Relaxed crystal structures

TiMn2Pt4Ga (Cmmm), relaxed in PBE:
{"group": "Cmmm", "cell": {"a": 5.654, "b": 11.232, "c": 3.763}, "sites": [["Mn", "4i", 0, 0.2572, 0], ["Pt", "8q", 0.2496, 0.1266, 0.5], ["Ga", "2a", 0, 0, 0], ["Ti", "2b", 0.5, 0, 0]]}

ScMn2Pt4Ga (Cmmm), relaxed in PBE:
{"group": "Cmmm", "cell": {"a": 5.729, "b": 11.631, "c": 3.722}, "sites": [["Mn", "4i", 0, 0.2503, 0], ["Pt", "8q", 0.2473, 0.1286, 0.5], ["Ga", "2a", 0, 0, 0], ["Sc", "2b", 0.5, 0, 0]]}

MgMn2Pt4Sn (Cmmm), relaxed in PBE:
{"group": "Cmmm", "cell": {"a": 5.795, "b": 11.773, "c": 3.735}, "sites": [["Mn", "4i", 0, 0.2528, 0], ["Pt", "8q", 0.2526, 0.1311, 0.5], ["Sn", "2a", 0, 0, 0], ["Mg", "2b", 0.5, 0, 0]]}

Mn2Pt4HgGa (Cmmm), relaxed in PBE:
{"group": "Cmmm", "cell": {"a": 5.822, "b": 11.622, "c": 3.714}, "sites": [["Mn", "4i", 0, 0.2497, 0], ["Pt", "8q", 0.2403, 0.1301, 0.5], ["Ga", "2a", 0, 0, 0], ["Hg", "2b", 0.5, 0, 0]]}

Mn2Pd4ZnGa (Cmmm), relaxed in PBE:
{"group": "Cmmm", "cell": {"a": 5.714, "b": 11.515, "c": 3.58}, "sites": [["Mn", "4i", 0, 0.2509, 0], ["Pd", "8q", 0.2489, 0.1243, 0.5], ["Ga", "2a", 0, 0, 0], ["Zn", "2b", 0.5, 0, 0]]}
